Relaxed crystal structures

ThTe4 (P4/nmm), relaxed in rev-vdW-DF2:
{"group": "P4/nmm", "origin": 2, "cell": {"a": 4.429, "c": 16.263}, "sites": [["Th", "2c", 0.25, 0.25, 0.1351], ["Te", "2c", 0.25, 0.25, 0.9303], ["Te", "4f", 0.75, 0.25, 0.2789], ["Te", "2c", 0.25, 0.25, 0.4913]]}

ThTe3 (Cmcm), relaxed in rev-vdW-DF2:
{"group": "Cmcm", "cell": {"a": 4.509, "b": 24.923, "c": 4.508}, "sites": [["Th", "4c", 0, 0.1628, 0.25], ["Te", "4c", 0, 0.2953, 0.25], ["Te", "4c", 0, 0.9292, 0.25], ["Te", "4c", 0, 0.5711, 0.25]]}

ThPoTe3 (P4/nmm), relaxed in rev-vdW-DF2:
{"group": "P4/nmm", "origin": 2, "cell": {"a": 4.478, "c": 16.443}, "sites": [["Th", "2c", 0.25, 0.25, 0.1326], ["Te", "2c", 0.25, 0.25, 0.9312], ["Te", "4f", 0.75, 0.25, 0.2733], ["Po", "2c", 0.25, 0.25, 0.4823]]}

ThTe4 (I4/mmm), relaxed in rev-vdW-DF2:
{"group": "I4/mmm", "cell": {"a": 4.434, "c": 32.419}, "sites": [["Th", "4e", 0, 0, 0.1824], ["Te", "4e", 0, 0, 0.285], ["Te", "8g", 0, 0.5, 0.1102], ["Te", "2a", 0, 0, 0], ["Te", "2b", 0, 0, 0.5]]}

YBiTe8 (P4mm), relaxed in rev-vdW-DF2:
{"group": "P4mm", "cell": {"a": 4.337, "c": 16.76}, "sites": [["Y", "1a", 0, 0, 0.125], ["Bi", "1b", 0.5, 0.5, 0.8811], ["Te", "1a", 0, 0, 0.9356], ["Te", "1b", 0.5, 0.5, 0.0685], ["Te", "2c", 0.5, 0, 0.2696], ["Te", "2c", 0.5, 0, 0.7138], ["Te", "1a", 0, 0, 0.493], ["Te", "1b", 0.5, 0.5, 0.4949]]}

HfTe4 (P4/nmm), relaxed in rev-vdW-DF2:
{"group": "P4/nmm", "origin": 2, "cell": {"a": 4.327, "c": 15.37}, "sites": [["Hf", "2c", 0.25, 0.25, 0.1317], ["Te", "2c", 0.25, 0.25, 0.937], ["Te", "4f", 0.75, 0.25, 0.267], ["Te", "2c", 0.25, 0.25, 0.4846]]}

ThTe4 (P4/mcc), relaxed in rev-vdW-DF2:
{"group": "P4/mcc", "cell": {"a": 6.801, "c": 8.083}, "sites": [["Th", "2a", 0, 0, 0.25], ["Te", "8m", 0.1399, 0.3424, 0]]}
